Relaxed structures: Pm-3m SrTl(111) on P-3m1 Er2O2Se(0001)

3 cells of SrTl(111) on 7 of Er2O2Se(0001), with [1-21] along [5-4-10]; the film is strained by +0.9% and +0.9% in the plane and −0.1% along its normal. The learned potential PET-MAD placed the film on the substrate, for up to three pairs of terminations. DFT then relaxed up to 6 Å on each side of the interface, with the rest of the substrate held and the rest of the film rigid, and the same atoms of each slab alone.

The interface (42 Er, 42 O, 21 Se, 15 Sr and 15 Tl atoms), relaxed in r2SCAN+rVV10:
135
Lattice="-1.8836 9.7874 0 -7.5344 -6.5249 0 0 0 44.8" pbc="T T F"
O -7.534 -4.35 6.865
O -5.651 -1.088 6.865
O -1.884 -1.088 6.865
O -7.534 2.175 6.865
O -3.767 2.175 6.865
O -5.651 5.437 6.865
O -1.884 5.437 6.865
Er -7.536 -2.176 7.449
Er -3.768 -2.176 7.449
Er -5.652 1.087 7.449
Er -1.885 1.087 7.449
Er -7.536 4.349 7.449
Er -3.768 4.349 7.449
Er -1.885 7.612 7.449
Se -5.651 -3.26 9.454
Se -7.535 0.002 9.454
Se -3.767 0.002 9.454
Se 0 0.002 9.454
Se -5.651 3.264 9.454
Se -1.884 3.264 9.454
Se -3.767 6.527 9.454
Er -7.538 -4.351 11.457
Er -5.654 -1.089 11.457
Er -1.887 -1.089 11.457
Er -7.538 2.174 11.457
Er -3.771 2.174 11.457
Er -5.654 5.436 11.457
Er -1.887 5.436 11.457
O -7.534 -2.175 12.049
O -3.767 -2.175 12.049
O -5.651 1.088 12.049
O -1.884 1.088 12.049
O -7.534 4.35 12.049
O -3.767 4.35 12.049
O -1.884 7.612 12.049
O -7.534 -4.35 13.732
O -5.651 -1.087 13.732
O -1.884 -1.087 13.732
O -7.534 2.175 13.732
O -3.767 2.175 13.732
O -5.651 5.438 13.732
O -1.884 5.438 13.732
Er -7.534 -2.175 14.289
Er -3.767 -2.175 14.289
Er -5.651 1.088 14.289
Er -1.884 1.088 14.289
Er -7.534 4.35 14.289
Er -3.767 4.35 14.289
Er -1.884 7.612 14.289
Se -5.651 -3.263 16.246
Se -7.534 0 16.246
Se -3.767 0 16.246
Se 0 0 16.246
Se -5.651 3.263 16.246
Se -1.884 3.263 16.246
Se -3.767 6.525 16.246
Er -7.534 -4.35 18.204
Er -5.651 -1.087 18.204
Er -1.884 -1.087 18.204
Er -7.534 2.175 18.204
Er -3.767 2.175 18.204
Er -5.651 5.438 18.204
Er -1.884 5.438 18.204
O -7.534 -2.175 18.76
O -3.767 -2.175 18.76
O -5.651 1.088 18.76
O -1.884 1.088 18.76
O -7.534 4.35 18.76
O -3.767 4.35 18.76
O -1.884 7.612 18.76
O -7.534 -4.35 20.444
O -5.651 -1.087 20.444
O -1.884 -1.087 20.444
O -7.534 2.175 20.444
O -3.767 2.175 20.444
O -5.651 5.438 20.444
O -1.884 5.438 20.444
Er -7.535 -2.17 20.995
Er -3.767 -2.175 20.996
Er -5.653 1.089 21
Er -1.879 1.086 20.995
Er -7.535 4.348 21
Er -3.771 4.347 20.995
Er -1.881 7.613 21
Se -5.681 -3.25 22.943
Se -3.743 0.021 22.944
Se -3.762 6.494 22.943
Se -7.545 -0.013 22.956
Se -0.007 0.015 22.955
Se -5.635 3.261 22.955
Se -1.886 3.264 23.022
Er -5.61 -1.086 24.87
Er -1.906 -1.122 24.87
Er -7.537 2.176 24.907
Er -5.672 5.474 24.865
Er -7.531 -4.325 24.957
Er -3.75 2.158 24.963
Er -1.908 5.43 24.961
O -3.767 -2.176 25.331
O -5.652 1.096 25.345
O -7.542 4.353 25.348
O -1.883 7.605 25.346
O -7.525 -2.1 25.619
O -1.818 1.044 25.616
O -3.841 4.32 25.62
Tl -5.763 -4.82 27.756
Tl -5.043 0.842 27.75
Tl -2.369 7.222 27.759
Sr -7.314 -1.692 28.117
Sr -1.573 0.653 28.117
Sr -4.31 4.298 28.118
Tl -3.779 -2.21 29.142
Tl -7.52 2.174 29.223
Tl -1.892 3.26 30.084
Sr -6.103 -4.499 30.884
Sr -4.585 0.997 30.883
Sr -2.479 6.727 30.884
Tl -6.967 -1.287 31.899
Tl -1.37 0.126 31.895
Tl -4.836 4.375 31.898
Sr -3.757 -2.188 33.202
Sr -7.524 2.162 33.202
Sr -1.874 3.249 33.202
Tl -6.271 -4.366 34.365
Tl -4.388 1.072 34.365
Tl -2.504 6.509 34.365
Sr -6.901 -1.104 35.513
Sr -1.25 -0.016 35.513
Sr -5.017 4.333 35.513
Tl -3.767 -2.193 36.724
Tl -7.534 2.157 36.724
Tl -1.883 3.244 36.724
Sr -6.276 -4.365 37.783
Sr -4.393 1.073 37.783
Sr -2.509 6.51 37.783

The strained slab of Pm-3m SrTl(111) alone (15 Sr and 15 Tl atoms), relaxed in r2SCAN+rVV10:
30
Lattice="-1.8836 9.7874 0 -7.5344 -6.5249 0 0 0 24" pbc="T T F"
Tl -6.269 -4.365 6.959
Tl -4.383 1.086 6.959
Tl -2.487 6.514 6.958
Sr -6.891 -1.098 7.731
Sr -1.254 -0.013 7.728
Sr -5.014 4.35 7.728
Tl -3.754 -2.185 8.7
Tl -7.523 2.167 8.671
Tl -1.871 3.253 8.675
Sr -6.283 -4.363 10.263
Sr -4.398 1.082 10.263
Sr -2.51 6.514 10.262
Tl -6.93 -1.092 11.329
Tl -1.283 -0.005 11.329
Tl -5.048 4.349 11.329
Sr -3.781 -2.183 12.485
Sr -7.549 2.167 12.485
Sr -1.898 3.255 12.485
Tl -6.295 -4.36 13.649
Tl -4.412 1.077 13.649
Tl -2.528 6.515 13.649
Sr -6.925 -1.099 14.796
Sr -1.274 -0.011 14.796
Sr -5.041 4.339 14.796
Tl -3.791 -2.188 16.008
Tl -7.558 2.162 16.008
Tl -1.908 3.249 16.008
Sr -6.3 -4.359 17.067
Sr -4.417 1.078 17.067
Sr -2.533 6.516 17.067

The interface (42 Er, 42 O, 21 Se, 15 Sr and 15 Tl atoms), relaxed in r2SCAN+rVV10:
135
Lattice="-1.8836 9.7874 0 -7.5344 -6.5249 0 0 0 44.8" pbc="T T F"
O -7.534 -4.35 6.7
O -5.651 -1.088 6.7
O -1.884 -1.088 6.7
O -7.534 2.175 6.7
O -3.767 2.175 6.7
O -5.651 5.437 6.7
O -1.884 5.437 6.7
Er -7.536 -2.176 7.284
Er -3.768 -2.176 7.284
Er -5.652 1.087 7.284
Er -1.885 1.087 7.284
Er -7.536 4.349 7.284
Er -3.768 4.349 7.284
Er -1.885 7.612 7.284
Se -5.651 -3.26 9.289
Se -7.535 0.002 9.289
Se -3.767 0.002 9.289
Se 0 0.002 9.289
Se -5.651 3.264 9.289
Se -1.884 3.264 9.289
Se -3.767 6.527 9.289
Er -7.538 -4.351 11.292
Er -5.654 -1.089 11.292
Er -1.887 -1.089 11.292
Er -7.538 2.174 11.292
Er -3.771 2.174 11.292
Er -5.654 5.436 11.292
Er -1.887 5.436 11.292
O -7.534 -2.175 11.884
O -3.767 -2.175 11.884
O -5.651 1.088 11.884
O -1.884 1.088 11.884
O -7.534 4.35 11.884
O -3.767 4.35 11.884
O -1.884 7.612 11.884
O -7.534 -4.35 13.568
O -5.651 -1.087 13.568
O -1.884 -1.087 13.568
O -7.534 2.175 13.568
O -3.767 2.175 13.568
O -5.651 5.438 13.568
O -1.884 5.438 13.568
Er -7.534 -2.175 14.124
Er -3.767 -2.175 14.124
Er -5.651 1.088 14.124
Er -1.884 1.088 14.124
Er -7.534 4.35 14.124
Er -3.767 4.35 14.124
Er -1.884 7.612 14.124
Se -5.651 -3.263 16.081
Se -7.534 0 16.081
Se -3.767 0 16.081
Se 0 0 16.081
Se -5.651 3.263 16.081
Se -1.884 3.263 16.081
Se -3.767 6.525 16.081
Er -7.534 -4.35 18.039
Er -5.651 -1.087 18.039
Er -1.884 -1.087 18.039
Er -7.534 2.175 18.039
Er -3.767 2.175 18.039
Er -5.651 5.438 18.039
Er -1.884 5.438 18.039
O -7.534 -2.175 18.596
O -3.767 -2.175 18.596
O -5.651 1.088 18.596
O -1.884 1.088 18.596
O -7.534 4.35 18.596
O -3.767 4.35 18.596
O -1.884 7.612 18.596
O -7.534 -4.35 20.279
O -5.651 -1.087 20.279
O -1.884 -1.087 20.279
O -7.534 2.175 20.279
O -3.767 2.175 20.279
O -5.651 5.438 20.279
O -1.884 5.438 20.279
Er -7.535 -2.183 20.828
Er -3.768 -2.173 20.838
Er -5.639 1.097 20.833
Er -1.881 1.085 20.833
Er -7.53 4.339 20.841
Er -3.774 4.353 20.844
Er -1.897 7.619 20.829
Se -7.537 0.038 22.722
Se -5.617 -3.34 22.812
Se -3.748 0.021 22.772
Se -9.393 3.256 22.794
Se -1.921 3.257 22.784
Se -3.834 6.522 22.832
Se -5.629 3.293 22.926
Er -5.7 -1.121 24.524
Er -1.853 5.487 24.605
Er -7.587 -4.322 24.71
Er -1.862 -1.08 24.753
Er -7.494 2.096 24.783
Er -3.745 2.155 24.906
Er -5.694 5.493 25.142
O -7.56 -2.146 25.194
O -1.864 1.066 25.234
O -1.864 7.613 25.247
O -3.861 -2.021 25.428
O -5.58 0.929 25.371
O -7.657 4.265 25.508
O -3.668 4.456 25.506
Sr -4.601 -0.637 27.687
Sr -8.314 3.841 27.898
Sr -2.972 4.732 27.891
Tl -2.19 1.533 28.657
Tl -7.795 0.479 28.909
Tl -5.915 5.927 28.907
Sr -7.213 -2.81 30.072
Sr -5.261 2.596 30.096
Sr -3.398 8.113 30.095
Tl -4.701 -0.633 31.183
Tl -8.338 3.649 31.295
Tl -2.759 4.82 31.276
Sr -2.147 1.54 32.395
Sr -5.921 5.899 32.393
Sr -7.806 0.441 32.464
Tl -7.176 -2.806 33.53
Tl -5.293 2.631 33.53
Tl -3.409 8.069 33.53
Sr -4.665 -0.634 34.669
Sr -8.433 3.716 34.669
Sr -2.782 4.803 34.669
Tl -7.795 0.454 36.206
Tl -2.144 1.541 36.206
Tl -5.911 5.891 36.206
Sr -7.168 -2.807 37.148
Sr -5.284 2.631 37.148
Sr -3.401 8.068 37.148
Tl -4.652 -0.624 37.956
Tl -8.419 3.726 37.956
Tl -2.768 4.814 37.956

The strained slab of Pm-3m SrTl(111) alone (15 Sr and 15 Tl atoms), relaxed in r2SCAN+rVV10:
30
Lattice="-1.8836 9.7874 0 -7.5344 -6.5249 0 0 0 24" pbc="T T F"
Sr -4.685 -0.625 6.926
Sr -8.453 3.725 6.926
Sr -2.802 4.812 6.926
Tl -7.823 0.46 8.005
Tl -2.173 1.548 8.005
Tl -5.94 5.898 8.005
Sr -7.194 -2.805 9.203
Sr -5.31 2.632 9.203
Sr -3.426 8.07 9.203
Tl -4.682 -0.633 10.344
Tl -8.449 3.717 10.344
Tl -2.799 4.805 10.344
Sr -7.82 0.453 11.557
Sr -2.17 1.541 11.557
Sr -5.937 5.891 11.557
Tl -7.194 -2.809 12.649
Tl -5.31 2.629 12.649
Tl -3.426 8.066 12.649
Sr -4.683 -0.637 13.787
Sr -8.45 3.713 13.787
Sr -2.799 4.801 13.787
Tl -7.812 0.452 15.324
Tl -2.161 1.539 15.324
Tl -5.928 5.889 15.324
Sr -7.185 -2.809 16.266
Sr -5.301 2.628 16.266
Sr -3.418 8.066 16.266
Tl -4.669 -0.626 17.074
Tl -8.436 3.724 17.074
Tl -2.786 4.811 17.074
